Relaxed crystal structures

LaScN2 (R-3m), relaxed in r2SCAN+rVV10:
{"group": "R-3m", "cell": {"a": 3.443, "c": 17.152}, "sites": [["La", "3a", 0, 0, 0], ["Sc", "3b", 0, 0, 0.5], ["N", "6c", 0, 0, 0.2398]]}

TlScO2 (R-3m), relaxed in r2SCAN+rVV10:
{"group": "R-3m", "cell": {"a": 3.224, "c": 19.19}, "sites": [["Tl", "3a", 0, 0, 0], ["Sc", "3b", 0, 0, 0.5], ["O", "6c", 0, 0, 0.2216]]}

BiScN2 (R-3m), relaxed in r2SCAN+rVV10:
{"group": "R-3m", "cell": {"a": 3.363, "c": 16.997}, "sites": [["Bi", "3a", 0, 0, 0], ["Sc", "3b", 0, 0, 0.5], ["N", "6c", 0, 0, 0.2375]]}

YBiN2 (R-3m), relaxed in r2SCAN+rVV10:
{"group": "R-3m", "cell": {"a": 3.519, "c": 17.436}, "sites": [["Y", "3a", 0, 0, 0], ["Bi", "3b", 0, 0, 0.5], ["N", "6c", 0, 0, 0.258]]}
